Relaxed structures from a DFT study of these cases:
- bis(ethylcyclopentadienyl)ruthenium adsorbed on a full inhibitor layer of ethanol (bound by EtOH → C2H5O* + ½ H2; 4.7 per nm²) on bare Cu(111)
- the reaction Ru(EtCp)2 → C14H17Ru* + H* (by C-H scission; Ru(EtCp)2 = bis(ethylcyclopentadienyl)ruthenium) at a full inhibitor layer of ethanol (bound by EtOH → C2H5O* + ½ H2; 4.7 per nm²) on bare Cu(111)
- the reaction [C2H5O]* + Ru(EtCp)2 → EtCp* + [C2H5O]Ru(EtCp) (Ru(EtCp)2 = bis(ethylcyclopentadienyl)ruthenium) at a full inhibitor layer of ethanol (bound by EtOH → C2H5O* + ½ H2; 4.7 per nm²) on bare Cu(111)
- bis(ethylcyclopentadienyl)ruthenium adsorbed on a full inhibitor layer of ethanol (bound by EtOH → C2H5O* + ½ H2; 4.7 per nm²), less one molecule per cell, on bare Cu(111)
- the reaction Ru(EtCp)2 → C14H17Ru* + H* (by C-H scission; Ru(EtCp)2 = bis(ethylcyclopentadienyl)ruthenium) at a full inhibitor layer of ethanol (bound by EtOH → C2H5O* + ½ H2; 4.7 per nm²), less one molecule per cell, on bare Cu(111)
- the reaction [C2H5O]* + Ru(EtCp)2 → EtCp* + [C2H5O]Ru(EtCp) (Ru(EtCp)2 = bis(ethylcyclopentadienyl)ruthenium) at a full inhibitor layer of ethanol (bound by EtOH → C2H5O* + ½ H2; 4.7 per nm²), less one molecule per cell, on bare Cu(111)

They can include metastable forms and reference structures, such as a clean host or a free molecule. Learned potentials proposed many of the starting structures, and made any amorphous part.

A slab (C26Cu108H48O6Ru), relaxed in r2SCAN+rVV10 with the first 54 atoms held:
189
Lattice="13.0813 0 0 -6.5407 11.3288 0 0 0 30" pbc="T T F"
Cu 2.907 0 6
Cu 7.267 0 6
Cu 11.628 0 6
Cu 0.727 1.259 6
Cu 5.087 1.259 6
Cu 9.448 1.259 6
Cu -1.454 2.518 6
Cu 2.907 2.518 6
Cu 7.267 2.518 6
Cu 0.727 3.776 6
Cu 5.087 3.776 6
Cu 9.448 3.776 6
Cu -1.454 5.035 6
Cu 2.907 5.035 6
Cu 7.267 5.035 6
Cu -3.634 6.294 6
Cu 0.727 6.294 6
Cu 5.087 6.294 6
Cu -1.454 7.553 6
Cu 2.907 7.553 6
Cu 7.267 7.553 6
Cu -3.634 8.811 6
Cu 0.727 8.811 6
Cu 5.087 8.811 6
Cu -5.814 10.07 6
Cu -1.453 10.07 6
Cu 2.907 10.07 6
Cu 1.454 0 8.056
Cu 5.814 0 8.056
Cu 10.174 0 8.056
Cu -0.727 1.259 8.056
Cu 3.634 1.259 8.056
Cu 7.994 1.259 8.056
Cu 1.454 2.518 8.056
Cu 5.814 2.518 8.056
Cu 10.174 2.518 8.056
Cu -0.727 3.776 8.056
Cu 3.634 3.776 8.056
Cu 7.994 3.776 8.056
Cu -2.907 5.035 8.056
Cu 1.454 5.035 8.056
Cu 5.814 5.035 8.056
Cu -0.727 6.294 8.056
Cu 3.634 6.294 8.056
Cu 7.994 6.294 8.056
Cu -2.907 7.553 8.056
Cu 1.454 7.553 8.056
Cu 5.814 7.553 8.056
Cu -5.087 8.811 8.056
Cu -0.727 8.811 8.056
Cu 3.634 8.811 8.056
Cu -2.907 10.07 8.056
Cu 1.454 10.07 8.056
Cu 5.814 10.07 8.056
Cu 2.186 1.248 10.087
Cu 6.523 1.232 10.098
Cu 10.893 1.234 10.135
Cu -0.026 2.521 10.107
Cu 4.351 2.496 10.08
Cu 8.722 2.497 10.08
Cu 2.189 3.761 10.108
Cu 6.545 3.786 10.088
Cu 10.891 3.756 10.073
Cu 0.01 5.036 10.079
Cu 4.332 5.027 10.097
Cu 8.708 5.019 10.124
Cu -2.207 6.297 10.113
Cu 6.53 6.285 10.083
Cu 8.705 7.531 10.083
Cu 4.329 7.565 10.15
Cu -2.176 8.797 10.072
Cu 2.164 8.784 10.138
Cu 6.52 8.783 10.113
Cu -0.009 10.032 10.096
Cu -4.374 10.079 10.112
Cu 4.337 10.054 10.135
Cu -2.174 11.305 10.124
Cu 2.19 11.324 10.092
Cu 6.516 11.308 10.066
Cu 2.181 6.299 10.151
Cu 0.018 7.539 10.153
Cu 0.716 1.247 12.041
Cu -3.657 8.796 12.047
Cu 7.257 0.011 12.108
Cu 2.909 2.512 12.128
Cu 7.244 2.504 12.071
Cu 0.693 3.711 12.099
Cu 5.098 3.767 12.078
Cu 9.422 3.788 12.098
Cu -1.467 5.028 12.052
Cu 5.069 6.273 12.09
Cu -1.492 7.472 12.129
Cu 7.233 7.553 12.118
Cu -5.766 10.06 12.105
Cu -1.495 10.078 12.133
Cu 11.601 0.019 12.157
Cu 9.396 1.232 12.169
Cu 5.153 1.253 12.157
Cu -1.408 2.517 12.169
Cu 2.995 5.015 12.174
Cu 7.208 4.958 12.175
Cu -3.61 6.28 12.192
Cu 0.707 6.278 12.184
Cu 5.064 8.766 12.199
Cu 2.878 10.071 12.187
Cu -3.666 11.28 12.177
Cu 2.913 7.573 12.344
Cu 0.741 8.803 12.269
H 1.428 10.2 13.065
O 3.685 1.253 13.543
O 10.195 2.605 13.527
O 1.533 4.821 13.497
O 7.894 6.285 13.535
O 5.914 10.134 13.525
O -1.037 8.749 13.556
C 2.831 7.738 14.297
H -3.555 8.333 14.445
H 9.544 0.385 14.496
H 0.928 0.81 14.48
H 8.189 3.875 14.588
H 2.114 3.296 14.748
H 5.54 5.956 14.717
H 5.801 2.437 14.795
H -0.336 3.47 14.767
C 1.631 4.279 14.813
H 0.694 7.293 14.783
H -3.08 9.994 14.83
H 12.319 1.065 14.945
C 3.956 1.344 14.937
C 10.124 3.065 14.875
H 4.362 3.462 14.854
H 10.638 4.033 14.935
C 7.626 6.443 14.928
H 4.956 8.056 14.914
C -1.467 8.552 14.894
C 6.363 10.325 14.864
H 7.266 9.72 15.023
C 0.122 0.453 15.137
C 1.706 7.418 15.137
H 7.504 7.512 15.141
C -2.913 8.946 15.091
H 0.439 11.112 15.065
H -1.35 7.49 15.154
C 3.946 7.807 15.203
H 4.473 0.43 15.258
H 8.17 2.269 15.329
C 4.813 2.549 15.252
C 8.691 3.226 15.307
H 6.526 4.614 15.282
C 9.174 0.026 15.446
C 0.256 4.124 15.412
H 2.27 4.933 15.414
C 6.387 5.689 15.353
H 3.003 1.389 15.48
H 10.655 2.36 15.525
H -0.251 5.09 15.48
H 8.503 6.097 15.491
H -0.799 9.121 15.548
H 5.584 9.962 15.542
C 1.273 11.035 15.753
Ru 2.516 9.252 15.976
H -3.226 8.785 16.128
H 0.437 0.604 16.175
H 4.94 2.671 16.332
H 8.627 3.682 16.299
H 0.301 3.677 16.409
H 6.122 5.938 16.384
C 2.123 7.194 16.492
C 3.534 7.435 16.524
C 3.413 11.138 16.62
H 4.471 11.315 16.728
C 1.205 10.611 17.119
H -0.81 9.924 17.306
H 4.172 7.366 17.393
H 1.137 5.637 17.548
H 0.254 7.146 17.487
C 1.257 6.725 17.62
C 2.537 10.665 17.641
H 5.77 1.051 17.819
C -0.022 10.349 17.931
C 6.006 0.308 18.582
H 0.199 9.607 18.704
H 2.823 10.409 18.651
C 1.793 7.07 19.003
H 1.968 8.143 19.095
H 5.104 0.122 19.17
H 6.762 0.739 19.241
H 2.741 6.563 19.196
H 1.092 6.764 19.782

A slab (C26Cu108H48O6Ru), relaxed in r2SCAN+rVV10 with the first 54 atoms held:
189
Lattice="13.0813 0 0 -6.5407 11.3288 0 0 0 30" pbc="T T F"
Cu 2.907 0 6
Cu 7.267 0 6
Cu 11.628 0 6
Cu 0.727 1.259 6
Cu 5.087 1.259 6
Cu 9.448 1.259 6
Cu -1.454 2.518 6
Cu 2.907 2.518 6
Cu 7.267 2.518 6
Cu 0.727 3.776 6
Cu 5.087 3.776 6
Cu 9.448 3.776 6
Cu -1.454 5.035 6
Cu 2.907 5.035 6
Cu 7.267 5.035 6
Cu -3.634 6.294 6
Cu 0.727 6.294 6
Cu 5.087 6.294 6
Cu -1.454 7.553 6
Cu 2.907 7.553 6
Cu 7.267 7.553 6
Cu -3.634 8.811 6
Cu 0.727 8.811 6
Cu 5.087 8.811 6
Cu -5.814 10.07 6
Cu -1.453 10.07 6
Cu 2.907 10.07 6
Cu 1.454 0 8.056
Cu 5.814 0 8.056
Cu 10.174 0 8.056
Cu -0.727 1.259 8.056
Cu 3.634 1.259 8.056
Cu 7.994 1.259 8.056
Cu 1.454 2.518 8.056
Cu 5.814 2.518 8.056
Cu 10.174 2.518 8.056
Cu -0.727 3.776 8.056
Cu 3.634 3.776 8.056
Cu 7.994 3.776 8.056
Cu -2.907 5.035 8.056
Cu 1.454 5.035 8.056
Cu 5.814 5.035 8.056
Cu -0.727 6.294 8.056
Cu 3.634 6.294 8.056
Cu 7.994 6.294 8.056
Cu -2.907 7.553 8.056
Cu 1.454 7.553 8.056
Cu 5.814 7.553 8.056
Cu -5.087 8.811 8.056
Cu -0.727 8.811 8.056
Cu 3.634 8.811 8.056
Cu -2.907 10.07 8.056
Cu 1.454 10.07 8.056
Cu 5.814 10.07 8.056
Cu 4.35 -0.001 10.086
Cu 6.523 1.249 10.084
Cu 10.91 1.241 10.128
Cu 2.175 1.253 10.086
Cu -0.021 2.527 10.112
Cu 4.356 2.486 10.108
Cu 8.726 2.505 10.081
Cu 2.179 3.769 10.115
Cu 6.542 3.777 10.093
Cu 10.886 3.762 10.093
Cu -0.017 5.026 10.1
Cu 4.345 5.038 10.127
Cu 8.709 5.022 10.143
Cu -2.192 6.278 10.095
Cu 2.178 6.292 10.108
Cu 6.536 6.274 10.092
Cu -0.008 7.533 10.122
Cu 4.356 7.542 10.145
Cu 8.719 7.542 10.099
Cu -2.185 8.81 10.092
Cu 2.19 8.803 10.086
Cu 6.53 8.79 10.086
Cu 0.005 10.048 10.063
Cu -4.358 10.064 10.144
Cu 4.335 10.06 10.142
Cu 2.163 11.279 10.136
Cu 6.518 11.303 10.071
Cu 0.693 1.252 12.044
Cu 9.409 1.203 12.087
Cu 7.27 2.504 12.09
Cu 2.89 2.554 12.14
Cu 0.689 3.701 12.139
Cu 5.1 3.75 12.086
Cu -1.46 5.035 12.113
Cu 9.421 6.227 12.134
Cu 0.691 6.309 12.13
Cu -1.419 7.559 12.126
Cu 7.291 7.566 12.089
Cu 0.732 8.787 12.089
Cu 5.073 8.782 12.132
Cu -5.775 10.068 12.1
Cu -1.415 10.068 12.086
Cu 7.247 0.011 12.157
Cu 11.57 0.02 12.188
Cu 5.143 1.251 12.216
Cu 11.605 2.463 12.192
Cu 9.397 3.704 12.165
Cu 2.979 5.042 12.177
Cu 7.253 4.963 12.205
Cu 5.065 6.273 12.19
Cu 2.889 7.581 12.179
Cu -3.631 8.842 12.161
Cu -3.658 11.288 12.153
Cu 2.817 10.043 12.354
H -0.662 11.197 13.125
O 3.523 1.274 13.539
O 1.43 5.015 13.473
O -2.89 7.508 13.52
O 5.906 10.073 13.523
O -2.206 3.862 13.574
O 6.596 6.426 13.557
C 2.303 8.77 13.915
H 0.101 8.939 14.431
H 1.047 0.617 14.461
H 10.101 1.205 14.513
H 4.412 8.355 14.555
H 8.866 5.165 14.713
C 1.105 8.677 14.746
H 5.502 2.624 14.815
C 3.368 8.372 14.822
H -1.928 9.67 14.825
H 12.473 1.027 14.924
H 7.435 1.15 14.866
C 3.83 1.28 14.92
H 0.106 3.25 14.935
C 1.267 5.047 14.885
C -2.643 7.644 14.913
C 6.339 10.243 14.867
H 3.944 3.426 14.993
H 8.613 3.444 15.012
C 10.678 4.048 14.971
C 6.595 6.684 14.951
C 0.218 0.342 15.125
H 4.475 0.419 15.133
H 0.432 5.72 15.118
H -1.654 7.224 15.141
H 6.124 7.654 15.136
H -3.67 9.53 15.055
H 7.183 9.565 15.054
H 1.828 2.996 15.205
C 4.529 2.559 15.311
C 9.224 4.307 15.288
H -1.782 4.887 15.309
H 2.169 5.478 15.335
H 7.632 6.767 15.3
C -2.706 9.094 15.335
C 9.59 0.86 15.405
C 0.992 3.661 15.419
H 4.826 5.547 15.363
H 2.906 1.149 15.498
H 11.021 3.153 15.505
H 6.334 4.633 15.531
H -3.382 7.054 15.469
H 5.519 9.957 15.537
C 8.173 0.835 15.593
C 5.863 5.602 15.705
Ru 2.381 10.12 15.7
C 2.84 8.024 16.098
C 1.423 8.197 16.056
H 0.548 0.481 16.16
H 4.68 2.618 16.392
H 9.081 4.507 16.355
H -2.572 9.201 16.415
H 0.826 3.681 16.501
C 10.202 0.346 16.585
H 5.785 0.152 16.798
H 11.259 0.25 16.769
H 5.868 5.805 16.78
C 7.898 0.302 16.893
H 0.01 6.894 16.95
H 3.417 7.687 16.948
C 0.44 7.886 17.141
H -0.393 8.591 17.069
C 2.621 11.323 17.495
C 6.565 0.226 17.56
H 6.433 2.372 17.871
H -0.038 10.648 18.169
C 6.324 1.451 18.447
C 1.029 7.904 18.546
H 2.761 10.908 18.483
H 1.797 7.137 18.663
H 1.488 8.87 18.761
H 5.323 1.434 18.882
H 7.049 1.484 19.262
H 0.257 7.714 19.294

A slab (C12Cu108H30O6), relaxed in r2SCAN+rVV10 with the first 54 atoms held:
156
Lattice="13.0813 0 0 -6.5407 11.3288 0 0 0 25" pbc="T T F"
Cu 2.907 0 6
Cu 7.267 0 6
Cu 11.628 0 6
Cu 0.727 1.259 6
Cu 5.087 1.259 6
Cu 9.448 1.259 6
Cu -1.454 2.518 6
Cu 2.907 2.518 6
Cu 7.267 2.518 6
Cu 0.727 3.776 6
Cu 5.087 3.776 6
Cu 9.448 3.776 6
Cu -1.454 5.035 6
Cu 2.907 5.035 6
Cu 7.267 5.035 6
Cu -3.634 6.294 6
Cu 0.727 6.294 6
Cu 5.087 6.294 6
Cu -1.454 7.553 6
Cu 2.907 7.553 6
Cu 7.267 7.553 6
Cu -3.634 8.811 6
Cu 0.727 8.811 6
Cu 5.087 8.811 6
Cu -5.814 10.07 6
Cu -1.453 10.07 6
Cu 2.907 10.07 6
Cu 1.454 0 8.056
Cu 5.814 0 8.056
Cu 10.174 0 8.056
Cu -0.727 1.259 8.056
Cu 3.634 1.259 8.056
Cu 7.994 1.259 8.056
Cu 1.454 2.518 8.056
Cu 5.814 2.518 8.056
Cu 10.174 2.518 8.056
Cu -0.727 3.776 8.056
Cu 3.634 3.776 8.056
Cu 7.994 3.776 8.056
Cu -2.907 5.035 8.056
Cu 1.454 5.035 8.056
Cu 5.814 5.035 8.056
Cu -0.727 6.294 8.056
Cu 3.634 6.294 8.056
Cu 7.994 6.294 8.056
Cu -2.907 7.553 8.056
Cu 1.454 7.553 8.056
Cu 5.814 7.553 8.056
Cu -5.087 8.811 8.056
Cu -0.727 8.811 8.056
Cu 3.634 8.811 8.056
Cu -2.907 10.07 8.056
Cu 1.454 10.07 8.056
Cu 5.814 10.07 8.056
Cu 2.179 1.25 10.094
Cu 6.521 1.244 10.099
Cu 10.908 1.248 10.131
Cu -0.02 2.528 10.118
Cu 4.348 2.494 10.096
Cu 8.726 2.51 10.083
Cu 2.179 3.759 10.128
Cu 6.543 3.772 10.094
Cu 10.893 3.773 10.093
Cu -0.009 5.03 10.118
Cu 4.343 5.035 10.125
Cu 8.709 5.021 10.136
Cu -2.183 6.283 10.107
Cu 2.17 6.27 10.088
Cu 6.54 6.275 10.09
Cu -0.008 7.534 10.134
Cu 4.371 7.542 10.124
Cu 8.714 7.544 10.101
Cu -2.193 8.795 10.086
Cu 2.178 8.795 10.071
Cu 6.53 8.799 10.107
Cu -0.002 10.06 10.071
Cu 4.362 10.057 10.1
Cu -2.19 11.322 10.094
Cu 2.175 11.314 10.072
Cu 6.526 11.305 10.08
Cu -4.363 10.062 10.162
Cu 9.404 1.203 12.109
Cu 0.702 1.251 12.055
Cu 7.265 2.476 12.106
Cu 5.092 3.744 12.083
Cu -1.446 5.045 12.127
Cu 9.408 6.212 12.119
Cu 2.888 7.567 12.096
Cu 7.274 7.577 12.093
Cu 0.739 8.826 12.128
Cu -1.405 10.06 12.068
Cu 2.856 10.058 12.107
Cu 0.737 11.305 12.131
Cu 11.572 0.024 12.168
Cu 5.164 1.236 12.164
Cu 2.897 2.527 12.166
Cu 11.607 2.468 12.192
Cu 0.698 3.699 12.158
Cu 9.391 3.7 12.154
Cu 7.245 4.946 12.201
Cu 2.966 5.032 12.186
Cu 5.051 6.271 12.177
Cu 0.714 6.355 12.164
Cu -1.398 7.573 12.161
Cu -3.636 8.837 12.18
Cu 5.003 8.771 12.175
Cu -5.776 10.075 12.155
Cu -3.645 11.278 12.169
O 3.676 1.205 13.524
O 1.412 5.019 13.488
O 6.578 6.404 13.526
O -2.921 7.448 13.488
O 5.83 10.053 13.508
O 10.86 3.826 13.556
H 0.844 0.503 14.76
C 3.936 1.039 14.914
H 12.24 1.03 14.858
H 5.739 2.203 14.928
H 8.58 3.172 14.896
H 8.832 4.921 14.909
C 1.302 5.076 14.905
C 6.325 6.644 14.904
C -2.751 7.429 14.898
C 5.96 10.228 14.913
C 10.649 3.762 14.963
H 4.684 5.283 15.027
H 5.693 7.535 14.991
H -1.52 9.186 14.96
H 4.46 0.089 15.055
H 0.307 3.183 15.071
H -1.94 6.731 15.142
C -0.12 0.301 15.239
H 2.064 3.089 15.204
H 0.416 5.672 15.162
H -3.254 9.494 15.16
H 10.979 2.781 15.327
H 4.276 3.13 15.275
C 9.193 3.974 15.319
H 2.179 5.601 15.304
H 6.685 9.497 15.292
H 2.978 0.976 15.447
C 4.774 2.175 15.444
H -1.803 4.519 15.448
H 6.25 4.559 15.42
H 7.277 6.857 15.408
H -3.67 7.046 15.358
C -2.44 8.81 15.418
H 4.99 10.019 15.381
C 1.189 3.682 15.478
C 5.639 5.457 15.53
H -0.011 0.441 16.318
H 9.055 3.985 16.404
H 4.954 2.06 16.516
H -2.314 8.807 16.504
H 1.106 3.708 16.568
H 5.448 5.627 16.593

A slab (C17Cu108H34O5), relaxed in r2SCAN+rVV10 with the first 54 atoms held:
164
Lattice="13.0813 0 0 -6.5407 11.3288 0 0 0 30" pbc="T T F"
Cu 2.907 0 6
Cu 7.267 0 6
Cu 11.628 0 6
Cu 0.727 1.259 6
Cu 5.087 1.259 6
Cu 9.448 1.259 6
Cu -1.454 2.518 6
Cu 2.907 2.518 6
Cu 7.267 2.518 6
Cu 0.727 3.776 6
Cu 5.087 3.776 6
Cu 9.448 3.776 6
Cu -1.454 5.035 6
Cu 2.907 5.035 6
Cu 7.267 5.035 6
Cu -3.634 6.294 6
Cu 0.727 6.294 6
Cu 5.087 6.294 6
Cu -1.454 7.553 6
Cu 2.907 7.553 6
Cu 7.267 7.553 6
Cu -3.634 8.811 6
Cu 0.727 8.811 6
Cu 5.087 8.811 6
Cu -5.814 10.07 6
Cu -1.453 10.07 6
Cu 2.907 10.07 6
Cu 1.454 0 8.056
Cu 5.814 0 8.056
Cu 10.174 0 8.056
Cu -0.727 1.259 8.056
Cu 3.634 1.259 8.056
Cu 7.994 1.259 8.056
Cu 1.454 2.518 8.056
Cu 5.814 2.518 8.056
Cu 10.174 2.518 8.056
Cu -0.727 3.776 8.056
Cu 3.634 3.776 8.056
Cu 7.994 3.776 8.056
Cu -2.907 5.035 8.056
Cu 1.454 5.035 8.056
Cu 5.814 5.035 8.056
Cu -0.727 6.294 8.056
Cu 3.634 6.294 8.056
Cu 7.994 6.294 8.056
Cu -2.907 7.553 8.056
Cu 1.454 7.553 8.056
Cu 5.814 7.553 8.056
Cu -5.087 8.811 8.056
Cu -0.727 8.811 8.056
Cu 3.634 8.811 8.056
Cu -2.907 10.07 8.056
Cu 1.454 10.07 8.056
Cu 5.814 10.07 8.056
Cu 2.175 1.243 10.086
Cu 6.527 1.236 10.114
Cu 10.901 1.222 10.114
Cu -0.009 2.53 10.097
Cu 4.348 2.494 10.078
Cu 8.722 2.492 10.07
Cu 2.17 3.756 10.124
Cu 6.546 3.78 10.087
Cu 10.895 3.766 10.068
Cu -0.001 5.029 10.099
Cu 4.329 5.017 10.085
Cu 8.715 5.027 10.101
Cu -2.196 6.294 10.129
Cu 2.155 6.275 10.091
Cu 6.549 6.277 10.083
Cu 8.718 7.537 10.109
Cu 4.363 7.557 10.092
Cu -2.173 8.797 10.085
Cu 2.164 8.823 10.12
Cu 6.535 8.783 10.109
Cu -4.373 10.061 10.13
Cu -0.002 10.063 10.137
Cu 4.348 10.062 10.14
Cu -2.182 11.311 10.11
Cu 2.162 11.301 10.131
Cu 6.519 11.304 10.077
Cu -0.002 7.54 10.166
Cu 0.689 1.265 12.061
Cu 5.13 1.289 12.14
Cu 9.446 1.267 12.121
Cu 2.889 2.528 12.131
Cu 7.283 2.53 12.081
Cu 11.6 2.511 12.131
Cu 9.459 3.722 12.102
Cu 5.105 3.772 12.075
Cu -1.482 4.986 12.1
Cu 5.069 6.259 12.07
Cu 2.909 7.524 12.058
Cu 7.235 7.547 12.129
Cu -3.669 8.787 12.111
Cu -5.798 10.062 12.126
Cu -1.449 10.077 12.12
Cu -3.697 11.293 12.149
Cu 7.253 0.04 12.203
Cu 11.613 0.06 12.195
Cu 0.661 3.705 12.171
Cu 2.981 5.018 12.154
Cu 7.239 4.957 12.166
Cu 9.483 6.218 12.18
Cu 0.693 6.296 12.192
Cu -1.464 7.48 12.199
Cu 5.054 8.716 12.163
Cu 0.735 8.781 12.207
Cu 2.924 10.06 12.216
O 3.641 1.228 13.516
O 1.522 4.933 13.514
O 7.932 6.287 13.528
O -2.262 8.828 13.546
O 5.823 9.997 13.526
C 8.052 0.176 14.347
C 0.363 10.678 14.309
C 0.801 9.312 14.359
C 2.664 10.654 14.43
H 8.062 1.247 14.506
H 2.617 7.209 14.506
C 2.223 9.308 14.489
H -0.657 11.01 14.45
H 4.052 8.209 14.611
H 0.164 8.472 14.603
H 3.665 11.001 14.645
H -5.169 11.162 14.722
H 5.929 4.991 14.792
C 3.689 1.355 14.93
H 4.365 3.388 14.902
C 1.662 4.617 14.895
C 7.73 6.157 14.93
H -2.756 6.657 14.942
H 5.655 6.734 14.891
C -2.617 8.803 14.924
C 6.166 9.932 14.903
H 5.671 2.203 14.999
H 1.714 3.526 15.001
C 3.018 8.128 14.954
H -3.684 9.049 15.023
H -0.1 0.729 15.123
H 6.727 9.004 15.082
H 2.682 1.587 15.299
C 4.66 2.434 15.347
H -0.442 4.814 15.289
H 2.614 5.029 15.258
H 8.348 5.325 15.293
C 6.276 5.913 15.264
C -6.09 11.131 15.312
H 3.973 0.387 15.364
H 8.081 7.072 15.422
C -2.318 7.457 15.543
H -2.054 9.584 15.452
H 5.25 9.878 15.504
H 0.515 6.266 15.627
H -1.244 7.286 15.59
C 0.508 5.177 15.69
H 6.136 5.831 16.345
H 4.679 2.545 16.434
H -5.828 11.085 16.372
C 2.99 8 16.481
H -2.716 7.395 16.56
H 0.582 4.892 16.743
H 3.562 7.128 16.806
H 1.966 7.894 16.845
H 3.421 8.887 16.951

A molecule (C9H14ORu), relaxed in r2SCAN+rVV10:
25
C9H14ORu
C 0.008 0.066 -2.85
C 1.5 0.166 -2.616
O 1.83 -0.113 -1.277
H -0.346 -0.935 -2.594
H -0.234 0.267 -3.895
H -0.522 0.786 -2.224
H 2.04 -0.541 -3.259
H 1.863 1.172 -2.859
Ru 1.26 -0.579 0.422
C 0.402 0.113 2.24
C -0.614 -0.311 1.312
C -1.735 0.507 0.76
C -1.397 1.982 0.586
C -0.379 -1.709 1.052
C 0.763 -2.124 1.812
C 1.233 -1.002 2.549
H 0.536 1.116 2.614
H -2.036 0.075 -0.198
H -2.601 0.405 1.427
H -0.504 2.098 -0.032
H -1.202 2.462 1.547
H -2.22 2.516 0.111
H -0.966 -2.332 0.393
H 1.211 -3.106 1.801
H 2.111 -0.98 3.175
